Relaxed structures from a DFT study of InMe3 adsorbed on Si(100)-(2×1), with one F on each dimer atom

They can include metastable forms and reference structures, such as a clean host or a free molecule. Learned potentials proposed many of the starting structures, and made any amorphous part.

A slab (C3F8H25InSi56), relaxed in r2SCAN+rVV10 with the first 32 atoms held:
93
Lattice="10.8715 0 0 0 10.8715 0 0 0 31" pbc="T T F"
H 0.805 0.805 5.004
H 6.24 0.804 5
H 1.912 1.912 5.004
H 7.35 1.914 5
H 3.523 3.523 5.004
H 8.957 3.522 5
H 4.63 4.63 5.004
H 10.068 4.632 5
H 0.804 6.24 5
H 6.241 6.241 5.004
H 7.348 7.348 5.004
H 1.914 7.35 5
H 3.522 8.957 5
H 8.959 8.959 5.004
H 4.632 10.068 5
H 10.066 10.066 5.004
Si 0 0 5.927
Si 5.436 0 5.927
Si 2.718 2.718 5.927
Si 8.154 2.718 5.927
Si 0 5.436 5.927
Si 5.436 5.436 5.927
Si 2.718 8.154 5.927
Si 8.154 8.154 5.927
Si 4.077 1.359 7.286
Si 9.513 1.359 7.286
Si 1.359 4.077 7.286
Si 6.795 4.077 7.286
Si 4.077 6.795 7.286
Si 9.513 6.795 7.286
Si 1.359 9.513 7.286
Si 6.795 9.513 7.286
Si 8.139 0.02 8.643
Si 5.455 2.705 8.642
Si 10.852 2.733 8.642
Si 8.165 5.418 8.641
Si 2.701 5.462 8.645
Si 0.029 8.136 8.642
Si 5.41 8.172 8.645
Si 2.737 10.843 8.642
Si 1.353 1.341 9.926
Si 4.085 4.091 9.935
Si 6.781 6.789 9.935
Si 9.531 9.52 9.927
Si 6.792 1.361 10.06
Si 9.509 4.079 10.058
Si 1.378 6.813 10.077
Si 4.06 9.496 10.078
Si 2.722 2.706 11.223
Si 8.162 8.154 11.224
Si 5.423 5.45 11.3
Si 0.02 10.853 11.287
Si 8.149 2.722 11.45
Si 0.003 5.449 11.43
Si 5.426 10.865 11.436
Si 2.719 8.155 11.525
Si 9.56 1.31 12.712
Si 4.014 1.405 12.699
Si 1.409 4.014 12.665
Si 6.747 4.129 12.738
Si 9.463 6.859 12.693
Si 6.853 9.454 12.676
Si 4.138 6.745 12.824
Si 1.306 9.567 12.821
Si 2.207 0.559 13.949
Si 0.485 2.246 13.902
Si 4.944 3.183 13.918
Si 3.208 4.86 13.905
Si 7.695 5.927 13.924
Si 6.012 7.663 13.945
Si 10.31 8.664 13.944
Si 8.623 10.387 13.904
H 2.153 7.606 14.926
H 3.517 8.716 15.251
F 0.105 2.671 15.4
F 5.304 2.762 15.421
F 2.673 5.044 15.433
F 8.162 5.542 15.407
F 5.816 8.184 15.449
F 8.21 10.775 15.403
F 2.613 0.369 15.488
F 10.518 8.246 15.478
C 2.682 8.177 15.697
H 5.494 5.535 16.074
H 1.982 8.891 16.127
C 5.239 5.754 17.116
In 3.302 6.722 17.223
H 6.032 6.387 17.514
H 5.233 4.81 17.66
H 0.918 6.018 18.318
C 1.846 6.365 18.777
H 1.627 7.291 19.309
H 2.188 5.618 19.492

A slab (C3F8H25InSi56), relaxed in r2SCAN+rVV10 with the first 32 atoms held:
93
Lattice="10.8715 0 0 0 10.8715 0 0 0 31" pbc="T T F"
H 0.805 0.805 5.004
H 6.24 0.804 5
H 1.912 1.912 5.004
H 7.35 1.914 5
H 3.523 3.523 5.004
H 8.957 3.522 5
H 4.63 4.63 5.004
H 10.068 4.632 5
H 0.804 6.24 5
H 6.241 6.241 5.004
H 7.348 7.348 5.004
H 1.914 7.35 5
H 3.522 8.957 5
H 8.959 8.959 5.004
H 4.632 10.068 5
H 10.066 10.066 5.004
Si 0 0 5.927
Si 5.436 0 5.927
Si 2.718 2.718 5.927
Si 8.154 2.718 5.927
Si 0 5.436 5.927
Si 5.436 5.436 5.927
Si 2.718 8.154 5.927
Si 8.154 8.154 5.927
Si 4.077 1.359 7.286
Si 9.513 1.359 7.286
Si 1.359 4.077 7.286
Si 6.795 4.077 7.286
Si 4.077 6.795 7.286
Si 9.513 6.795 7.286
Si 1.359 9.513 7.286
Si 6.795 9.513 7.286
Si 8.139 0.02 8.643
Si 5.455 2.705 8.642
Si 10.852 2.733 8.642
Si 8.165 5.418 8.641
Si 2.701 5.462 8.645
Si 0.029 8.136 8.642
Si 5.41 8.171 8.645
Si 2.737 10.843 8.642
Si 1.353 1.341 9.926
Si 4.085 4.091 9.936
Si 6.781 6.789 9.935
Si 9.531 9.52 9.926
Si 6.792 1.361 10.06
Si 9.509 4.079 10.058
Si 1.378 6.813 10.077
Si 4.06 9.496 10.078
Si 2.721 2.706 11.222
Si 8.162 8.155 11.223
Si 5.423 5.45 11.301
Si 0.02 10.853 11.287
Si 8.149 2.722 11.45
Si 0.003 5.449 11.429
Si 5.426 10.865 11.435
Si 2.72 8.154 11.525
Si 9.56 1.31 12.712
Si 4.013 1.405 12.698
Si 1.409 4.014 12.665
Si 6.747 4.129 12.739
Si 9.463 6.859 12.692
Si 6.853 9.454 12.675
Si 4.138 6.744 12.827
Si 1.306 9.566 12.82
Si 2.207 0.559 13.948
Si 0.485 2.246 13.902
Si 4.944 3.181 13.918
Si 3.208 4.859 13.906
Si 7.697 5.927 13.925
Si 6.014 7.663 13.945
Si 10.31 8.665 13.942
Si 8.623 10.387 13.903
H 2.149 7.597 14.927
H 3.511 8.716 15.232
F 0.104 2.67 15.4
F 5.305 2.753 15.419
F 2.668 5.042 15.434
F 8.171 5.541 15.405
F 5.819 8.191 15.448
F 8.209 10.775 15.402
F 2.613 0.366 15.487
F 10.518 8.247 15.477
C 2.685 8.173 15.69
H 5.491 5.53 16.008
H 1.987 8.884 16.127
C 5.256 5.732 17.059
In 3.336 6.727 17.211
H 6.065 6.343 17.457
H 5.243 4.776 17.583
H 0.958 6.161 18.405
C 1.935 6.404 18.823
H 1.828 7.316 19.412
H 2.252 5.597 19.481

A slab (C3F8H25InSi56), relaxed in r2SCAN+rVV10 with the first 32 atoms held:
93
Lattice="10.8715 0 0 0 10.8715 0 0 0 31" pbc="T T F"
H 0.805 0.805 5.004
H 6.24 0.804 5
H 1.912 1.912 5.004
H 7.35 1.914 5
H 3.523 3.523 5.004
H 8.957 3.522 5
H 4.63 4.63 5.004
H 10.068 4.632 5
H 0.804 6.24 5
H 6.241 6.241 5.004
H 7.348 7.348 5.004
H 1.914 7.35 5
H 3.522 8.957 5
H 8.959 8.959 5.004
H 4.632 10.068 5
H 10.066 10.066 5.004
Si 0 0 5.927
Si 5.436 0 5.927
Si 2.718 2.718 5.927
Si 8.154 2.718 5.927
Si 0 5.436 5.927
Si 5.436 5.436 5.927
Si 2.718 8.154 5.927
Si 8.154 8.154 5.927
Si 4.077 1.359 7.286
Si 9.513 1.359 7.286
Si 1.359 4.077 7.286
Si 6.795 4.077 7.286
Si 4.077 6.795 7.286
Si 9.513 6.795 7.286
Si 1.359 9.513 7.286
Si 6.795 9.513 7.286
Si 8.14 0.013 8.642
Si 5.451 2.702 8.641
Si 10.854 2.742 8.643
Si 8.176 5.419 8.643
Si 2.692 5.458 8.644
Si 0.021 8.13 8.645
Si 5.419 8.17 8.642
Si 2.735 10.853 8.642
Si 1.359 1.364 9.93
Si 4.068 4.08 9.93
Si 6.801 6.798 9.934
Si 9.514 9.502 9.937
Si 6.798 1.36 10.053
Si 9.53 4.097 10.07
Si 1.349 6.786 10.08
Si 4.066 9.5 10.06
Si 5.43 5.441 11.249
Si 2.706 2.729 11.267
Si 8.171 8.134 11.279
Si 0.007 10.867 11.252
Si 8.167 2.729 11.426
Si 5.434 10.862 11.425
Si 0 5.446 11.508
Si 2.706 8.144 11.466
Si 9.568 1.319 12.694
Si 4.029 1.396 12.689
Si 6.757 4.134 12.688
Si 4.126 6.737 12.737
Si 6.836 9.459 12.699
Si 1.301 9.564 12.737
Si 1.412 4.018 12.781
Si 9.461 6.854 12.81
Si 2.239 0.498 13.912
Si 0.509 2.169 13.928
Si 4.986 3.172 13.879
Si 3.294 4.874 13.911
Si 7.611 5.932 13.939
Si 5.935 7.662 13.918
Si 10.328 8.736 13.944
Si 8.613 10.417 13.891
H 0.463 6.02 14.76
F 2.64 0.187 15.43
F 5.366 2.795 15.389
F 5.594 8.051 15.434
F 8.22 10.815 15.393
F 0.124 2.407 15.467
F 3.098 5.157 15.501
F 7.815 5.516 15.473
F 10.653 8.556 15.504
H 10.8 4.608 15.724
C 0.092 5.684 15.736
H 2.681 8.242 15.657
H 10.02 6.183 15.944
C 2.602 8.143 16.745
H 2.028 8.996 17.108
In 1.597 6.287 17.21
H 3.604 8.191 17.168
H 2.25 4.06 18.616
C 1.878 5.032 18.944
H 0.926 4.871 19.451
H 2.588 5.463 19.648

A slab (C3F8H25InSi56), relaxed in r2SCAN+rVV10 with the first 32 atoms held:
93
Lattice="10.8715 0 0 0 10.8715 0 0 0 31" pbc="T T F"
H 0.805 0.805 5.004
H 6.24 0.804 5
H 1.912 1.912 5.004
H 7.35 1.914 5
H 3.523 3.523 5.004
H 8.957 3.522 5
H 4.63 4.63 5.004
H 10.068 4.632 5
H 0.804 6.24 5
H 6.241 6.241 5.004
H 7.348 7.348 5.004
H 1.914 7.35 5
H 3.522 8.957 5
H 8.959 8.959 5.004
H 4.632 10.068 5
H 10.066 10.066 5.004
Si 0 0 5.927
Si 5.436 0 5.927
Si 2.718 2.718 5.927
Si 8.154 2.718 5.927
Si 0 5.436 5.927
Si 5.436 5.436 5.927
Si 2.718 8.154 5.927
Si 8.154 8.154 5.927
Si 4.077 1.359 7.286
Si 9.513 1.359 7.286
Si 1.359 4.077 7.286
Si 6.795 4.077 7.286
Si 4.077 6.795 7.286
Si 9.513 6.795 7.286
Si 1.359 9.513 7.286
Si 6.795 9.513 7.286
Si 8.139 0.02 8.643
Si 5.455 2.705 8.642
Si 10.852 2.733 8.642
Si 8.165 5.418 8.641
Si 2.7 5.462 8.645
Si 0.028 8.136 8.642
Si 5.409 8.172 8.645
Si 2.737 10.843 8.641
Si 1.352 1.341 9.926
Si 4.084 4.091 9.934
Si 6.781 6.79 9.934
Si 9.53 9.52 9.927
Si 6.792 1.36 10.059
Si 9.509 4.08 10.057
Si 1.377 6.814 10.076
Si 4.06 9.497 10.078
Si 2.721 2.706 11.223
Si 8.161 8.155 11.224
Si 5.422 5.45 11.297
Si 0.019 10.853 11.287
Si 8.149 2.722 11.448
Si 0.002 5.45 11.429
Si 5.426 10.866 11.436
Si 2.718 8.156 11.524
Si 9.559 1.31 12.711
Si 4.013 1.405 12.7
Si 1.407 4.014 12.663
Si 6.746 4.129 12.734
Si 9.461 6.859 12.694
Si 6.851 9.454 12.677
Si 4.137 6.745 12.82
Si 1.305 9.567 12.822
Si 2.205 0.561 13.948
Si 0.483 2.247 13.901
Si 4.944 3.185 13.916
Si 3.208 4.861 13.9
Si 7.692 5.926 13.923
Si 6.01 7.662 13.943
Si 10.308 8.665 13.943
Si 8.621 10.387 13.904
H 2.144 7.604 14.888
H 3.515 8.712 15.205
F 0.102 2.672 15.399
F 5.305 2.772 15.421
F 2.675 5.045 15.429
F 8.149 5.539 15.408
F 5.811 8.179 15.448
F 8.208 10.777 15.402
F 2.612 0.373 15.488
F 10.516 8.246 15.478
C 2.673 8.184 15.653
H 5.482 5.541 16.139
H 1.976 8.908 16.071
C 5.206 5.792 17.169
In 3.259 6.742 17.205
H 5.985 6.447 17.559
H 5.2 4.866 17.745
H 0.766 6.314 18.212
C 1.738 6.401 18.7
H 1.932 5.498 19.276
H 1.693 7.249 19.386

A slab (C3F8H25InSi56), relaxed in r2SCAN+rVV10 with the first 32 atoms held:
93
Lattice="10.8715 0 0 0 10.8715 0 0 0 31" pbc="T T F"
H 0.805 0.805 5.004
H 6.24 0.804 5
H 1.912 1.912 5.004
H 7.35 1.914 5
H 3.523 3.523 5.004
H 8.957 3.522 5
H 4.63 4.63 5.004
H 10.068 4.632 5
H 0.804 6.24 5
H 6.241 6.241 5.004
H 7.348 7.348 5.004
H 1.914 7.35 5
H 3.522 8.957 5
H 8.959 8.959 5.004
H 4.632 10.068 5
H 10.066 10.066 5.004
Si 0 0 5.927
Si 5.436 0 5.927
Si 2.718 2.718 5.927
Si 8.154 2.718 5.927
Si 0 5.436 5.927
Si 5.436 5.436 5.927
Si 2.718 8.154 5.927
Si 8.154 8.154 5.927
Si 4.077 1.359 7.286
Si 9.513 1.359 7.286
Si 1.359 4.077 7.286
Si 6.795 4.077 7.286
Si 4.077 6.795 7.286
Si 9.513 6.795 7.286
Si 1.359 9.513 7.286
Si 6.795 9.513 7.286
Si 8.138 0.016 8.644
Si 5.452 2.702 8.641
Si 10.854 2.739 8.639
Si 8.179 5.417 8.642
Si 2.694 5.46 8.645
Si 0.019 8.135 8.648
Si 5.415 8.172 8.639
Si 2.737 10.847 8.643
Si 1.358 1.358 9.924
Si 4.073 4.081 9.93
Si 6.796 6.796 9.923
Si 9.515 9.511 9.943
Si 6.795 1.359 10.057
Si 9.536 4.093 10.068
Si 1.356 6.798 10.08
Si 4.061 9.49 10.069
Si 2.703 2.725 11.25
Si 5.429 5.451 11.249
Si 0.01 0.003 11.266
Si 8.151 8.145 11.265
Si 8.166 2.729 11.427
Si 5.425 10.859 11.427
Si 0.017 5.444 11.493
Si 2.71 8.137 11.494
Si 9.564 1.326 12.708
Si 4.018 1.4 12.682
Si 6.753 4.135 12.682
Si 6.828 9.461 12.708
Si 1.452 4.041 12.757
Si 4.114 6.702 12.756
Si 9.459 6.854 12.755
Si 1.3 9.565 12.757
Si 2.212 0.529 13.91
Si 0.501 2.233 13.91
Si 4.956 3.198 13.852
Si 7.626 5.941 13.91
Si 5.922 7.652 13.91
Si 10.337 8.687 13.92
Si 8.632 10.393 13.883
Si 3.261 4.894 14.006
F 1.225 6.915 14.562
F 2.607 0.204 15.437
F 0.138 2.607 15.438
F 5.372 2.783 15.357
F 7.953 5.547 15.437
F 5.547 8.015 15.437
F 8.251 10.773 15.399
F 10.431 8.588 15.573
C 3.106 5.051 15.887
H 2.097 4.779 16.206
H 3.373 6.062 16.206
H 3.797 4.366 16.38
H 10.335 4.931 16.41
H 3.205 8.682 16.388
In 1.038 7.104 16.651
C 10.502 5.62 17.237
C 2.523 8.517 17.221
H 9.553 6.086 17.499
H 2.057 9.466 17.483
H 0.005 5.064 18.096
H 3.087 8.146 18.076

The free adsorbate (C3H9In), relaxed in r2SCAN+rVV10:
13
C3H9In
In 0.006 -0.013 0.013
C -0.54 1.425 -1.519
H -1.243 2.165 -1.14
H -1.021 0.899 -2.347
H 0.339 1.934 -1.914
C 1.937 -0.995 -0.083
H 2.711 -0.299 0.247
H 2.173 -1.287 -1.106
H 1.975 -1.875 0.558
C -1.392 -0.44 1.614
H -1.59 0.468 2.186
H -2.343 -0.779 1.201
H -1.012 -1.204 2.292
